Relaxed structures: Rb3NaMg4F12

One point defect at a time was put into Rb3NaMg4F12: H interstitial; Cu interstitial. The perfect cell has 40 atoms. Its lattice was held, and the atoms relaxed.

Rb3NaMg4F12 (Im-3m), relaxed in PBE (Quantum ESPRESSO):
{"group": "Im-3m", "cell": {"a": 8.176}, "sites": [["F", "24h", 0, 0.2465, 0.2465], ["Mg", "8c", 0.25, 0.25, 0.25], ["Na", "2a", 0, 0, 0], ["Rb", "6b", 0, 0, 0.5]]}

A neutral H interstitial in Rb3NaMg4F12 (Im-3m), 40-atom cell, spin-polarized, relaxed in PBE (Quantum ESPRESSO):
{"group": "P4mm", "cell": {"a": 8.176, "c": 8.176}, "sites": [["F", "4d", 0.2445, 0.2445, 0.5071], ["F", "4d", 0.2536, 0.2536, 0.0058], ["F", "4e", 0, 0.2418, 0.2603], ["F", "4e", 0, 0.2499, 0.7568], ["F", "4f", 0.2419, 0.5, 0.2631], ["F", "4f", 0.2567, 0.5, 0.758], ["H", "1b", 0.5, 0.5, 0.1713], ["Mg", "4d", 0.2467, 0.2467, 0.755], ["Mg", "4d", 0.2509, 0.2509, 0.2556], ["Na", "1a", 0, 0, 0.4609], ["Na", "1b", 0.5, 0.5, 0.9153], ["Rb", "1a", 0, 0, 0.0039], ["Rb", "1b", 0.5, 0.5, 0.5016], ["Rb", "2c", 0, 0.5, 0.0083], ["Rb", "2c", 0, 0.5, 0.5085]]}

A neutral Cu interstitial in Rb3NaMg4F12 (Im-3m), 40-atom cell, spin-polarized, relaxed in PBE (Quantum ESPRESSO):
{"group": "P4mm", "cell": {"a": 8.176, "c": 8.176}, "sites": [["Cu", "1a", 0, 0, 0.151], ["F", "4d", 0.2549, 0.2549, 0.9983], ["F", "4d", 0.256, 0.256, 0.5001], ["F", "4e", 0, 0.2491, 0.7453], ["F", "4e", 0, 0.2626, 0.2623], ["F", "4f", 0.2524, 0.5, 0.7463], ["F", "4f", 0.259, 0.5, 0.2558], ["Mg", "4d", 0.253, 0.253, 0.2492], ["Mg", "4d", 0.2558, 0.2558, 0.7478], ["Na", "1a", 0, 0, 0.8577], ["Na", "1b", 0.5, 0.5, 0.4658], ["Rb", "1a", 0, 0, 0.5], ["Rb", "1b", 0.5, 0.5, 0.9974], ["Rb", "2c", 0, 0.5, 0.0004], ["Rb", "2c", 0, 0.5, 0.5033]]}
